Relaxed surfaces of Bi4As2Se3 (P-3m1)

Miller indices refer to the conventional cell with roughly a = 4.2 Å, c = 17.3 Å. A slab's termination, or an adsorbate's site, needn't be the most stable one. Unless it was free, the lattice is the bulk crystal's, which may come from another functional.

A (0001) slab (2 As, 4 Bi and 3 Se atoms), relaxed in r2SCAN+rVV10:
9
Lattice="4.1947 0 0 -2.0974 3.6328 0 0 0 28.5174" pbc="T T F"
Se 2.097 1.211 7.303
Bi 0 0 8.814
As 0 2.422 10.773
Bi 2.097 1.211 12.335
Se 0 0 14.259
Bi 0 2.422 16.182
As 2.097 1.211 17.744
Bi 0 0 19.704
Se 0 2.422 21.215

A (0001) slab (4 As, 8 Bi and 6 Se atoms), relaxed in r2SCAN+rVV10 with the first 10 atoms held:
18
Lattice="4.1947 0 0 -2.0974 3.6328 0 0 0 45.0728" pbc="T T F"
Se 0 0 14.259
Bi 0 2.422 16.189
As 2.097 1.211 17.783
Bi 0 0 19.732
Se 0 2.422 21.287
Se 2.097 1.211 23.785
Bi 0 0 25.341
As 0 2.422 27.29
Bi 2.097 1.211 28.884
Se 0 0 30.814
Se 2.097 1.211 7.305
Bi 0 0 8.813
As 0 2.422 10.772
Bi 2.097 1.211 12.333
Bi 0 2.422 32.74
As 2.097 1.211 34.3
Bi 0 0 36.26
Se 0 2.422 37.768
